Relaxed structures: amorphous SiO2/HfO2 with an oxide layer of 75% Li and 25% Mg

Each slab has the added oxide between SiO2 below and HfO2 above. Learned potentials melted, quenched and relaxed it. DFT then relaxed only its middle, for up to 12 steps.

A slab (Hf24Li6Mg2O101Si24), relaxed in r2SCAN:
157
Lattice="10.5 0 0 0 10.5 0 0 0 27" pbc="T T F"
O 4.816 9.271 5.045
O 5.303 1.534 5.172
O 2.946 6.941 5.268
O 7.318 10.379 5.256
O 1.127 8.597 5.359
O 5.71 4.229 5.472
Si 5.718 0.02 5.619
O 1.994 0.681 5.689
O 0.053 6.23 5.836
O 5.503 6.865 5.753
Si 4.252 7.87 5.761
O 3.381 3.003 6.019
O 7.854 5.862 5.971
Si 1.434 7.113 5.954
O 9.991 10.393 5.962
O 0.699 2.908 6.129
Si 5.011 2.874 6.054
O 8.59 2.023 6.246
Si 1.025 9.971 6.188
Si 8.499 0.38 6.268
Si 6.28 5.552 6.26
Si 2.096 2.129 6.445
Si 9.253 5.872 6.803
Si 9.8 2.844 6.976
O 5.594 0.103 7.242
O 3.852 8.416 7.228
O 9.397 4.352 7.342
O 5.571 2.79 7.598
O 1.685 7.072 7.574
O 1.512 9.627 7.718
O 8.112 10.235 7.712
O 6.005 5.307 7.861
O 2.183 1.842 8.049
O 9.069 6.907 8.067
Si 2.499 8.381 8.11
O 10.091 1.973 8.312
Si 6.66 10.375 8.424
Si 5.738 3.947 8.737
Li 7.423 7.19 8.716
Li 0.17 6.479 9.018
Si 1.046 2.326 9.153
O 6.569 8.896 9.209
O 1.539 3.88 9.427
O 4.284 4.091 9.436
O 6.487 1.001 9.513
O 6.956 3.711 9.702
O 2.742 8.45 9.692
Si 2.905 4.4 10.251
O 2.72 6.026 10.287
O 0.88 1.609 10.588
O 5.005 7.439 10.613
Li 9.869 0.124 10.703
Si 3.397 7.404 10.794
Si 6.18 8.537 10.8
Si 6.69 0.716 11.122
Si 6.854 3.511 11.313
O 8.184 0.293 11.392
O 5.666 9.944 11.435
O 7.466 7.894 11.531
O 6.092 2.099 11.734
O 8.389 3.345 11.722
O 2.942 3.814 11.701
O 6.09 4.733 11.957
Si 0.844 1.47 12.317
O 3.078 7.845 12.302
O 0.248 10.493 12.415
Li 3.502 0.124 12.956
O 2.312 1.625 12.967
O 10.284 2.502 13.021
Si 7.816 7.746 13.185
Mg 9.011 0.077 13.28
Si 8.72 2.961 13.288
O 9.164 6.79 13.315
O 1.317 6.553 13.634
Hf 3.014 3.474 13.684
O 3.86 5.662 13.679
Si 2.89 6.972 13.729
O 6.504 7.044 13.8
O 7.994 1.635 13.858
Hf 6.099 5.118 13.919
O 8.028 9.123 13.922
O 7.995 4.188 14.106
O 4.788 0.079 14.196
O 4.984 3.404 14.399
O 1.356 4.012 14.407
Si 10.405 6.806 14.387
Mg 6.187 1.437 14.595
O 3.146 8.009 14.97
O 10.466 8.263 15.05
O 10.226 5.796 15.704
Hf 4.557 9.493 15.797
O 3.018 2.719 15.937
Li 8.158 9.379 15.893
O 10.08 0.195 15.955
O 6.201 5.316 16.004
O 2.778 10.453 16.031
Li 8.044 3.888 16.098
O 6.416 10.299 16.108
Hf 1.075 9.421 16.226
O 6.497 2.6 16.328
O 2.982 5.219 16.281
Hf 1.086 4 16.367
O 9.728 3.084 16.479
Hf 4.71 3.842 16.552
O 4.787 7.723 17.116
O 8.155 7.74 17.132
O 1.242 7.792 17.43
Hf 9.982 1.414 17.524
Hf 6.517 6.585 17.536
Hf 6.308 1.114 17.605
Hf 2.901 1.381 17.558
Hf 9.808 6.615 17.565
Hf 3.025 6.663 17.552
O 1.266 2.529 17.806
O 4.562 10.447 17.916
O 1.128 0.012 18.037
O 4.587 2.488 17.992
O 1.022 5.312 18.029
O 8.216 5.347 18.037
O 8.194 0.496 18.065
O 4.729 5.314 18.11
O 2.909 1.247 19.684
O 6.405 1.244 19.685
O 9.91 1.243 19.69
O 2.912 6.497 19.692
O 6.407 6.494 19.694
O 9.906 6.493 19.694
O 2.904 3.97 19.886
O 6.405 3.969 19.886
O 9.91 3.966 19.885
O 2.905 9.222 19.889
O 6.408 9.216 19.884
O 9.907 9.217 19.881
Hf 1.157 5.082 20.179
Hf 4.656 5.084 20.179
Hf 8.159 5.083 20.177
Hf 1.156 10.334 20.171
Hf 4.658 10.331 20.172
Hf 8.156 10.332 20.171
Hf 2.906 2.494 21.271
Hf 6.405 2.496 21.269
Hf 9.907 2.497 21.272
Hf 2.906 7.747 21.276
Hf 6.408 7.745 21.276
Hf 9.907 7.749 21.273
O 1.164 1.201 21.644
O 4.658 1.201 21.643
O 8.15 1.204 21.641
O 1.163 6.454 21.648
O 8.159 6.453 21.649
O 1.155 3.641 21.704
O 4.653 3.641 21.7
O 8.158 3.643 21.696
O 4.657 6.451 21.654
O 1.153 8.894 21.698
O 4.658 8.891 21.697
O 8.158 8.895 21.697

A slab (Hf24Li6Mg2O101Si24), relaxed in r2SCAN:
157
Lattice="10.5 0 0 0 10.5 0 0 0 28" pbc="T T F"
O 3.835 1.949 5.441
O 5.42 7.312 5.44
O 4.566 9.791 5.523
O 7.179 9.641 5.602
O 4.214 4.76 5.688
O 2.009 0.063 5.875
O 0.617 8.298 5.932
O 9.753 10.49 5.933
O 2.869 7.014 5.979
Si 5.799 8.831 6.006
Si 3.579 0.453 6.084
O 0.619 5.64 6.067
Si 4.319 6.324 6.184
O 7.817 1.751 6.291
Si 3.627 3.347 6.287
Si 8.202 0.136 6.413
Si 0.658 9.84 6.429
O 2.006 3.444 6.465
Si 1.352 7.005 6.528
O 9.778 3.491 6.575
Si 0.667 4.243 6.897
Si 8.435 2.931 7.275
O 5.976 8.555 7.599
O 3.978 0.544 7.662
O 4.425 3.103 7.683
O 7.401 4.099 7.798
O 4.625 6.351 7.786
O 0.725 9.852 8.038
O 8.092 10.269 8.008
O 1.272 7.04 8.161
O 9.266 6.077 8.256
Si 4.677 1.736 8.521
O 0.771 4.534 8.496
O 8.822 2.155 8.642
Si 5.634 7.336 8.612
O 6.238 1.427 8.845
Si 7.98 5.265 8.876
Si 0.246 5.996 8.932
Si 7.788 0.97 9.056
O 6.863 6.361 9.062
Si 0.856 9.104 9.445
Li 3.93 9.48 9.443
O 3.728 1.54 9.83
O 5.081 8.055 9.916
O 10.038 8.719 10.128
O 2.267 9.164 10.079
O 8.529 4.774 10.347
O 0.269 6.125 10.516
O 8.022 0.485 10.558
O 1.688 2.643 11.197
Si 3.097 1.796 11.317
Si 9.595 5.439 11.434
Li 9.025 8.542 11.57
Mg 5.457 7.452 11.733
Li 2.626 9.103 11.908
O 4.39 2.515 12.001
O 5.868 5.568 11.953
Si 8.344 0.988 12.064
O 9.646 1.941 12.057
O 2.764 0.524 12.265
Si 0.497 2.837 12.329
O 10.359 4.333 12.316
O 8.965 6.59 12.382
O 6.942 1.569 12.633
O 3.855 7.957 12.696
O 8.837 10.142 12.858
Si 5.455 2.056 13.146
O 6.662 8.223 13.239
Si 5.559 5.054 13.409
O 1.22 2.556 13.739
O 5.701 3.475 13.875
O 4.082 5.548 13.914
Si 3.57 7.106 14.031
O 4.745 0.956 14.093
Hf 7.908 7.07 14.05
O 0.675 10.411 14.074
Hf 2.399 0.871 14.319
Si 9.629 10.163 14.322
O 6.764 5.539 14.435
Li 5.317 9.145 14.36
O 2.049 7.285 14.553
O 9.362 8.596 14.824
O 8.824 0.656 15.294
Li 1.407 3.49 15.32
O 4.32 7.786 15.318
Li 6.593 3.982 15.561
O 3.042 10.083 15.725
O 2.899 2.235 15.891
Mg 4.623 1.02 16.086
O 8.437 6.885 16.117
Hf 2.535 8.137 16.326
O 6.068 2.331 16.441
Si 9.797 7.987 16.382
O 0.454 6.829 16.496
O 0.546 9.257 16.557
O 6.203 10.175 16.664
Hf 7.74 1.078 16.929
O 0.66 2.987 16.983
O 5.977 6.129 17.047
O 8.085 3.017 17.541
O 2.738 6.257 17.465
Hf 2.581 2.581 17.849
O 9.198 8.329 17.917
Hf 7.714 6.491 17.997
O 4.059 8.307 18.024
O 4.21 1.203 18.12
O 9.375 0.919 18.181
O 4.123 4.011 18.168
O 9.441 5.229 18.309
Hf 0.827 6.203 18.345
Hf 4.56 6.213 18.327
Hf 5.86 2.94 18.355
Hf 9.889 3.155 18.409
Hf 5.308 9.786 18.39
Hf 0.199 9.944 18.411
O 1.492 1.044 18.832
O 6.699 1.045 18.882
O 1.439 4.335 18.934
O 6.623 8.035 18.89
O 1.316 8.13 18.905
O 6.675 4.74 18.955
O 0.148 2.818 20.517
O 5.393 2.834 20.516
O 0.152 6.321 20.519
O 5.397 6.324 20.516
O 0.145 9.827 20.512
O 5.395 9.821 20.509
O 2.672 2.828 20.716
O 7.922 2.827 20.711
O 2.675 6.325 20.712
O 7.927 6.322 20.706
O 2.672 9.826 20.704
O 7.919 9.823 20.715
Hf 1.557 1.075 20.998
Hf 6.809 1.076 20.998
Hf 1.559 4.576 21.003
Hf 6.806 4.576 21.001
Hf 1.559 8.076 20.996
Hf 6.808 8.071 20.997
Hf 4.143 2.827 22.102
Hf 9.393 2.823 22.099
Hf 4.144 6.326 22.101
Hf 9.392 6.321 22.099
Hf 4.143 9.825 22.092
Hf 9.395 9.822 22.097
O 0.186 1.071 22.471
O 2.996 1.074 22.523
O 5.435 1.077 22.464
O 8.246 1.076 22.525
O 0.186 4.571 22.473
O 2.995 4.579 22.533
O 5.437 4.578 22.476
O 8.245 4.576 22.527
O 0.186 8.078 22.465
O 2.996 8.079 22.523
O 5.437 8.076 22.468
O 8.246 8.068 22.525

A slab (Hf24Li6Mg2O101Si24), relaxed in r2SCAN:
157
Lattice="10.5 0 0 0 10.5 0 0 0 28" pbc="T T F"
O 3.696 0.195 5.425
O 1.957 2.213 5.463
O 0.95 10.071 5.512
O 6.264 9.827 5.625
O 7.103 7.134 5.799
O 8.821 9.131 5.808
Si 2.177 0.62 5.885
O 6.562 4.452 5.893
O 9.173 5.46 5.889
O 1.336 4.87 5.979
O 0.394 7.495 6.14
O 3.919 3.954 6.238
Si 5.102 0.3 6.282
Si 2.313 3.588 6.329
Si 7.601 5.665 6.336
Si 7.304 8.705 6.253
Si 10.387 9.056 6.296
O 5.554 1.892 6.401
Si 0.138 5.901 6.49
Si 5.445 3.518 6.696
O 2.238 0.575 7.494
O 10.259 9.547 7.839
O 4.855 10.169 7.766
O 2.057 3.175 7.877
O 6.982 8.707 7.867
O 7.612 5.646 7.958
O 0.058 5.784 8.104
O 5.776 3.847 8.286
Si 1.889 1.726 8.561
Si 5.565 8.991 8.632
O 4.657 7.613 8.671
O 0.335 1.472 8.957
Si 6.919 4.729 9.089
O 2.124 6.777 9.211
Si 10.296 10.442 9.167
O 8.729 0.56 9.516
Si 0.895 5.75 9.473
Li 7.918 9.322 9.57
O 7.919 3.472 9.683
Si 3.47 7.449 9.8
O 2.779 1.998 9.913
O 1.568 4.383 9.961
O 9.387 8.502 10.059
O 6 9.517 10.091
O 6.247 5.57 10.251
O 3.042 8.895 10.334
Si 8.243 1.952 10.406
O 0.834 10.148 10.382
O 10.261 6.02 10.643
Si 2.635 3.406 10.755
O 6.776 1.422 10.924
O 4.121 4.05 10.966
O 4.031 6.64 11.069
Si 9.9 7.537 11.185
Si 5.009 5.381 11.312
Si 1.779 9.237 11.299
Si 6.168 0.004 11.441
Li 10.443 3.65 11.384
O 9.328 2.149 11.572
O 0.863 7.964 11.791
O 1.741 3.204 12.067
O 7.327 9.692 12.243
O 4.861 0.186 12.296
O 8.816 7.472 12.47
O 5.788 5.429 12.72
O 2.249 9.815 12.682
Mg 10.223 1.307 13.244
Si 8.338 8.933 13.241
O 3.37 4.963 13.604
Mg 7.658 5.943 13.618
O 9.603 9.842 13.588
Hf 3.451 0.615 13.708
O 3.986 2.521 13.755
Li 0.956 8.97 13.905
O 1.608 1.379 14.016
Hf 1.865 3.436 14.109
Hf 5.2 4.033 14.209
O 7.23 4.06 14.22
O 10.187 3.092 14.284
O 7.462 8.234 14.453
O 1.252 5.497 14.819
O 4.927 7.666 14.809
O 9.058 5.607 14.914
Hf 3.339 6.406 14.985
O 2.199 8.171 15.164
O 4.155 0.285 15.491
Hf 8.656 3.514 15.57
Si 6.262 8.052 15.604
Si 10.436 5.806 15.706
O 4.765 5.052 15.787
O 7.076 2.22 16.04
O 2.435 3.17 16.042
O 10.443 7.232 16.492
O 6.796 6.877 16.559
O 6.041 9.348 16.593
O 9.821 1.942 16.784
O 10.253 4.574 16.81
Si 4.723 10.289 16.887
O 2.838 6.362 16.963
Hf 2.033 8.225 17.107
Hf 1.043 3.008 17.322
O 7.746 4.221 17.597
O 3.53 9.454 17.632
O 0.592 9.562 17.685
Hf 6.581 2.506 17.852
O 5.23 0.92 17.955
Hf 6.555 5.766 18.17
Hf 9.805 0.584 18.251
O 5.16 3.998 18.326
Hf 9.807 7.928 18.296
O 8.581 9.473 18.317
Hf 3.45 5.102 18.399
Li 2.481 0.132 18.702
O 1.727 4.217 18.652
Li 9.447 4.857 18.683
O 1.134 1.507 18.755
O 4.797 6.623 18.831
O 8.314 6.659 18.825
O 1.165 7.275 18.849
Li 6.809 9.891 18.766
O 8.118 1.646 18.854
O 2.993 0.275 20.459
O 6.498 0.275 20.46
O 9.996 0.275 20.461
O 3.001 5.526 20.46
O 6.502 5.525 20.456
O 9.998 5.524 20.458
O 3.002 2.803 20.66
O 6.503 2.804 20.657
O 10.001 2.803 20.658
O 3.001 8.054 20.654
O 6.499 8.053 20.651
O 10.001 8.053 20.654
Hf 1.25 1.691 20.945
Hf 4.753 1.693 20.944
Hf 8.251 1.69 20.946
Hf 1.251 6.942 20.941
Hf 4.75 6.941 20.939
Hf 8.25 6.941 20.939
Hf 3.002 4.277 22.046
Hf 6.503 4.28 22.044
Hf 10.001 4.277 22.046
Hf 2.999 9.528 22.044
Hf 6.499 9.526 22.043
Hf 9.999 9.527 22.044
O 1.248 0.323 22.418
O 4.747 0.324 22.416
O 8.249 0.324 22.42
O 1.252 5.572 22.414
O 4.753 5.573 22.413
O 8.25 5.576 22.417
O 1.25 3.131 22.474
O 4.754 3.133 22.47
O 8.252 3.134 22.471
O 1.249 8.382 22.466
O 4.75 8.381 22.467
O 8.248 8.383 22.463

A slab (Hf24Li6Mg2O101Si24), relaxed in r2SCAN:
157
Lattice="10.5 0 0 0 10.5 0 0 0 28" pbc="T T F"
O 8.274 3.358 5.422
O 6.327 1.685 5.503
O 5.627 4.313 5.737
O 10.084 5.055 5.831
O 4.597 10.316 5.863
O 1.891 0.118 5.962
Si 6.782 3.162 5.994
O 0.167 2.249 6.136
Si 9.652 3.538 6.278
O 1.067 7.062 6.284
O 9.02 7.674 6.303
O 9.786 10.264 6.263
Si 5.993 0.391 6.431
O 7.184 9.766 6.365
O 3.271 8.268 6.503
O 3.303 5.57 6.578
Si 10.114 6.482 6.641
Si 3.222 9.884 6.583
Si 0.534 0.724 6.665
Si 8.67 9.215 6.794
Si 4.653 4.762 7.003
Si 2.508 6.942 6.995
O 6.888 3.154 7.622
O 4.352 3.371 7.839
O 9.363 3.619 7.861
O 5.704 0.952 7.955
O 5.41 5.811 7.969
O 3.261 10.345 8.135
O 9.987 6.098 8.233
O 0.81 0.624 8.295
Si 5.638 2.513 8.428
O 8.748 9.251 8.415
O 2.224 7.022 8.588
Si 9.175 4.836 8.9
O 6.569 7.898 8.913
Si 2.168 0.381 9.185
O 7.698 5.417 9.164
Si 6.348 6.304 9.168
Si 7.694 8.865 9.549
Si 3.199 6.3 9.845
O 5.776 2.635 10.003
Li 1.525 3.739 10.03
O 2.99 4.747 9.966
O 1.809 9.54 10.038
O 10.015 4.477 10.237
O 4.969 6.378 10.233
O 7.033 10.149 10.243
O 2.444 1.492 10.417
O 8.528 7.975 10.627
O 8.385 2.616 10.891
O 2.5 7.128 11.048
Li 4.615 4.345 11.072
Si 6.79 2.722 11.323
Si 1.831 8.58 11.309
Si 9.655 3.442 11.471
O 0.555 2.63 11.612
O 6.393 4.126 11.914
O 0.315 8.522 11.913
Si 7.019 10.336 11.884
Si 9.194 8.546 11.983
Si 1.955 1.866 12.057
O 6.54 1.357 12.171
O 8.614 10.042 12.275
O 2.814 9.085 12.473
O 6.136 9.227 12.564
O 2.946 3.026 12.722
O 9.276 4.241 12.798
Li 7.526 5.304 12.762
Mg 4.545 8.458 13.005
O 1.747 0.732 13.152
O 8.731 7.524 13.158
Si 3.138 3.767 14.217
O 2.177 5.097 14.232
O 4.652 4.42 14.289
Hf 1.974 9.492 14.36
O 1.24 7.531 14.503
O 7.25 5.031 14.652
O 3.772 8.495 14.722
O 8.115 2.04 14.753
Hf 8.987 3.785 14.785
Hf 9.753 7.736 14.806
O 10.367 9.73 14.805
O 0.073 2.489 15.251
Si 5.775 4.967 15.332
O 10.251 5.788 15.295
Si 1.445 5.969 15.416
O 2.874 2.798 15.48
Hf 9.382 0.823 15.752
O 5.412 6.371 16.127
Li 6.882 7.63 16.448
O 8.718 8.235 16.386
O 2.372 9.671 16.39
O 2.274 6.865 16.591
O 5.808 4.011 16.662
O 1.55 4.727 16.672
Hf 3.933 8.181 16.71
O 5.71 9.051 16.681
O 8.776 3.718 16.781
Hf 1.29 2.733 16.893
O 8.067 0.745 17.237
Mg 7.111 2.55 17.219
O 0.253 0.95 17.334
Li 4.177 2.644 17.263
O 5.543 1.54 17.721
O 2.616 1.711 17.952
O 7.626 6.386 18.122
Hf 5.9 10.273 18.204
Hf 1.943 10.414 18.209
Hf 9.133 4.853 18.326
Hf 5.678 5.365 18.253
Hf 2.317 5.629 18.337
O 10.436 6.435 18.307
Hf 9.123 7.985 18.298
O 4.076 6.734 18.354
O 3.818 4.238 18.649
O 3.846 9.451 18.581
Li 9.302 0.677 18.672
O 0.404 3.759 18.73
O 7.268 3.915 18.847
O 0.271 9.167 18.766
O 7.492 9.09 18.864
O 2.112 5.19 20.417
O 5.614 5.194 20.419
O 9.105 5.195 20.419
O 2.112 10.439 20.413
O 5.613 10.443 20.414
O 9.104 10.443 20.414
O 2.115 2.664 20.608
O 5.617 2.666 20.614
O 9.115 2.667 20.612
O 2.115 7.913 20.61
O 5.615 7.915 20.614
O 9.114 7.916 20.612
Hf 0.365 3.779 20.9
Hf 3.865 3.779 20.899
Hf 7.365 3.784 20.903
Hf 0.365 9.027 20.896
Hf 3.866 9.028 20.897
Hf 7.364 9.033 20.9
Hf 2.115 1.192 21.995
Hf 5.616 1.193 21.999
Hf 9.114 1.194 21.998
Hf 2.115 6.442 22
Hf 5.616 6.443 22.004
Hf 9.113 6.444 22.003
O 0.366 2.339 22.425
O 3.864 2.338 22.426
O 7.366 2.341 22.426
O 0.363 5.149 22.371
O 3.865 5.148 22.373
O 7.362 5.15 22.381
O 0.365 7.59 22.426
O 3.864 7.59 22.427
O 7.366 7.592 22.428
O 0.362 10.398 22.365
O 3.864 10.397 22.368
O 7.363 10.399 22.376

A slab (Hf24Li6Mg2O101Si24), relaxed in r2SCAN:
157
Lattice="10.5 0 0 0 10.5 0 0 0 28" pbc="T T F"
O 10.432 10.447 5.253
O 2.629 0.649 5.354
O 0.204 5.222 5.351
O 7.85 9.579 5.377
O 0.784 2.546 5.532
O 2.8 4.302 5.471
O 8.093 5.905 5.542
O 5.471 4.987 5.583
O 6.049 7.687 5.736
O 9.876 7.841 5.705
Si 1.084 0.961 5.835
O 5.212 10.276 5.75
Si 1.238 4.073 5.933
Si 9.383 9.387 5.947
Si 6.55 6.152 6.05
O 4.524 2.376 6.067
Si 9.622 6.257 6.052
Si 6.425 9.243 6.134
Si 4.026 0.804 6.223
Si 4.257 4.004 6.166
O 1.032 0.646 7.423
O 1.184 4.244 7.545
O 6.723 6.075 7.644
O 9.28 9.691 7.552
O 4.113 4.438 7.724
O 9.85 6.064 7.671
O 6.734 9.429 7.737
O 3.598 0.367 7.756
Si 2.177 0.593 8.545
Si 8.024 10.09 8.5
O 7.815 1.216 8.591
Si 0.467 5.274 8.565
O 5.628 2.714 8.87
Si 4.805 4.081 9.127
O 2.295 2.085 9.187
O 1.595 6.23 9.191
Si 6.496 6.456 9.189
Li 0.009 9.486 9.201
O 5.431 7.635 9.389
Si 6.833 1.963 9.68
O 10.334 4.383 9.763
O 5.818 5.123 9.839
O 1.703 10.136 9.761
O 7.898 6.71 9.943
O 10.363 7.722 9.914
O 8.226 9.311 9.87
O 3.737 3.927 10.333
O 7.783 2.995 10.478
Si 8.875 7.924 10.464
Si 2.778 2.654 10.604
O 4.238 9.592 10.621
O 6.127 0.933 10.719
Si 1.526 7.072 10.663
O 3.228 7.094 10.727
Si 4.553 7.99 10.731
Si 0.439 4.371 11.263
O 10.121 10.39 11.278
Si 4.756 0.367 11.449
O 3.647 1.567 11.402
O 1.534 3.191 11.49
Si 1.153 9.961 11.471
O 0.976 5.833 11.679
O 1.412 8.375 11.667
Si 8.163 3.342 12.025
Li 5.452 4.568 12.016
O 5.533 7.761 12.002
O 8.792 7.887 12.067
O 9.669 4.073 12.245
O 7.3 4.648 12.437
O 1.801 0.168 12.727
Mg 9.015 0.194 12.871
O 8.094 2.019 12.897
O 5.045 0.007 12.989
Hf 8.418 6.221 13.05
O 5.305 3.079 13.261
Li 2.661 1.569 13.412
Mg 6.38 1.41 13.791
Hf 5.786 8.58 13.822
O 7.353 10.067 13.924
O 7.067 6.971 14.188
Li 1.13 9.879 14.392
O 2.883 3.173 14.519
O 4.123 7.771 14.525
Si 4.525 3.393 14.603
O 9.47 6.154 14.65
O 9.827 0.117 14.687
Li 0.406 4.863 14.702
O 4.801 4.685 15.525
O 4.748 2.077 15.643
O 7.113 1.703 15.688
O 2.036 0.807 15.834
O 1.354 8.377 15.804
Hf 8.237 10.363 15.809
O 1.875 5.352 15.87
Hf 2.939 7.094 15.945
O 6.598 8.646 15.911
Li 0.164 1.207 15.984
Hf 8.107 6.844 16.136
O 10.114 3.811 16.202
O 7.391 4.943 16.324
Hf 2.882 2.671 16.536
Hf 8.342 2.987 16.634
O 9.02 8.721 16.7
O 3.685 9.083 16.815
Si 2.688 10.346 16.996
O 9.159 1.234 17.083
O 4.463 6.664 17.259
O 9.721 6.45 17.361
Hf 0.663 5.026 17.454
Hf 5.645 4.982 17.476
Hf 0.294 8.276 17.48
O 3.668 0.97 17.639
Hf 5.612 1.71 17.595
Hf 5.515 8.395 17.552
O 4.367 3.404 17.814
O 1.639 3.278 17.984
O 1.713 6.837 17.967
O 6.946 6.89 18.013
O 1.469 9.997 18.018
O 6.483 10.361 17.978
O 6.954 3.142 18.072
O 0.355 5.047 19.604
O 5.523 5.288 19.605
O 5.524 8.549 19.561
O 0.24 8.405 19.658
O 0.381 1.427 19.823
O 5.628 1.572 19.834
O 2.894 5.075 19.836
O 2.817 8.537 19.777
O 2.834 1.419 19.922
Hf 1.994 3.283 20.064
O 8.089 4.776 20.126
Hf 1.787 6.738 20.083
Hf 1.705 10.234 20.147
Hf 6.82 10.232 20.07
Hf 7.03 6.602 20.253
O 8.065 8.628 20.297
O 8.139 1.144 20.722
Hf 6.941 3.081 21.212
Hf 4.304 8.51 21.191
Hf 9.668 4.962 21.31
Hf 4.423 5.211 21.345
Hf 9.726 8.303 21.348
Hf 4.356 1.324 21.444
Hf 9.901 1.624 21.443
O 3.58 3.288 21.514
O 0.664 3.287 21.59
O 5.652 7.04 21.628
O 5.599 10.047 21.64
O 0.474 6.714 21.652
O 3.16 6.828 21.681
O 8.534 6.654 21.771
O 0.072 10.198 21.796
O 3.049 10.171 21.753
O 6.112 4.567 22.132
O 8.751 3.234 22.152
O 5.881 2.014 22.452

A slab (Hf24Li6Mg2O101Si24), relaxed in r2SCAN:
157
Lattice="10.5 0 0 0 10.5 0 0 0 27" pbc="T T F"
O 8.019 7.15 5.075
O 6.321 9.27 5.18
O 5.318 6.712 5.326
O 8.17 0.663 5.53
O 4.869 4.063 5.467
O 5.598 1.404 5.702
O 0.346 6.641 5.722
Si 6.573 7.713 5.653
O 3.066 2.214 5.88
Si 6.651 0.181 5.967
O 2.818 5.676 5.973
O 0.367 1.914 6.118
Si 4.449 5.534 6.067
Si 9.285 6.987 6.113
Si 4.62 2.615 6.2
O 8.524 3.012 6.299
Si 9.27 1.555 6.395
O 1.88 10.378 6.445
Si 1.857 1.486 6.677
Si 1.638 6.504 6.724
O 9.398 8.479 6.765
O 8.886 5.684 6.995
O 2.342 7.92 7.043
O 6.735 7.722 7.272
Si 8.494 4.187 7.412
O 6.513 10.289 7.565
O 9.37 0.597 7.718
O 4.791 5.529 7.662
Si 1.972 9.331 7.678
O 4.869 2.918 7.801
Si 9.541 9.507 8.021
O 7.057 4.287 8.112
O 1.124 5.967 8.19
O 2.27 1.735 8.265
O 9.59 3.572 8.44
Si 6.81 8.898 8.382
Si 5.484 4.293 8.457
O 0.569 9.319 8.515
O 3.149 9.835 8.67
O 8.337 9.015 9.018
Si 2.967 0.761 9.424
O 5.784 8.924 9.601
Si 0.845 5.996 9.798
O 4.512 0.951 9.967
O 5.33 4.537 10.038
Si 9.331 3.908 10.07
O 9.861 5.434 10.127
O 0.809 7.512 10.343
Si 5.561 10.331 10.56
O 1.969 0.674 10.669
O 7.791 3.979 10.71
O 1.864 5.174 10.785
O 10.013 2.792 10.934
Li 5.134 7.55 10.891
Li 8.605 9.491 10.916
O 6.985 0.42 10.959
Si 6.447 4.762 11.242
O 9.99 0.132 11.404
O 6.652 6.367 11.505
Mg 8.649 1.525 11.599
O 4.758 9.406 11.668
Si 1.011 0.09 11.894
Li 1.084 2.68 11.894
Si 0.28 7.808 11.871
O 9.161 7.956 11.882
O 1.221 9.044 12.362
Si 1.766 5.322 12.463
O 5.875 4.111 12.603
O 0.736 6.551 12.782
O 3.249 5.696 12.997
O 1.582 1.025 13.107
O 1.147 4.019 13.13
Hf 7.58 7.397 13.158
Li 5.468 2.231 13.305
Si 4.999 9.506 13.296
O 6.614 9.104 13.41
O 8.662 1.59 13.485
O 4.638 0.514 13.691
O 4.099 8.394 14.01
O 3.829 3.078 14.092
Hf 4.665 4.912 14.116
Li 8.361 9.923 14.349
O 6.314 6.358 14.354
O 8.921 7.878 14.527
Hf 2.925 1.373 14.613
Mg 0.25 3.69 14.813
Si 8.224 1.975 14.948
O 6.616 2.343 14.909
O 8.947 3.269 15.615
O 1.3 2.14 15.669
Hf 3.081 8.141 15.738
O 8.343 0.621 15.839
O 0.242 5.373 15.828
O 2.967 10.178 15.85
O 4.092 6.251 15.86
O 5.171 4.149 16.052
Si 5.852 2.688 16.299
Hf 9.693 7.256 16.261
O 4.624 1.649 16.425
O 7.989 5.944 16.407
Hf 6.199 7.058 16.369
O 1.266 7.662 16.431
O 7.208 8.664 16.639
O 4.564 8.526 17.034
O 6.885 3.074 17.489
Hf 8.476 4.347 17.485
O 9.638 8.783 17.517
Hf 1.048 2.003 17.619
O 2.511 3.748 17.592
Hf 1.088 5.266 17.623
Hf 8.203 10.164 17.609
Hf 4.412 10.471 17.592
Hf 4.201 4.964 17.688
O 10.319 3.597 17.859
O 6.289 0.465 18.131
O 9.876 0.949 18.138
O 5.935 6.057 18.086
O 2.686 0.896 18.211
O 9.799 6.11 18.176
O 2.798 6.275 18.196
Li 0.81 8.861 18.279
O 1.019 4.848 19.798
O 4.514 4.85 19.801
O 8.024 4.852 19.8
O 1.014 10.1 19.793
O 4.524 10.101 19.794
O 8.019 10.102 19.793
O 1.023 2.128 19.981
O 4.517 2.128 19.986
O 8.02 2.128 19.987
O 1.02 7.374 19.991
O 4.519 7.376 19.989
O 8.017 7.377 19.989
Hf 2.769 1.01 20.272
Hf 6.269 1.011 20.275
Hf 9.771 1.009 20.273
Hf 2.769 6.257 20.283
Hf 6.268 6.26 20.28
Hf 9.768 6.258 20.283
Hf 1.022 3.592 21.379
Hf 4.518 3.593 21.382
Hf 8.022 3.593 21.38
Hf 1.019 8.844 21.378
Hf 4.52 8.845 21.377
Hf 8.019 8.848 21.378
O 2.767 10.134 21.74
O 6.271 10.14 21.749
O 9.768 10.138 21.748
O 2.769 2.44 21.807
O 6.269 2.446 21.803
O 9.773 2.443 21.8
O 2.765 4.884 21.757
O 6.269 4.887 21.751
O 9.774 4.886 21.758
O 2.771 7.694 21.809
O 6.268 7.697 21.807
O 9.767 7.696 21.806
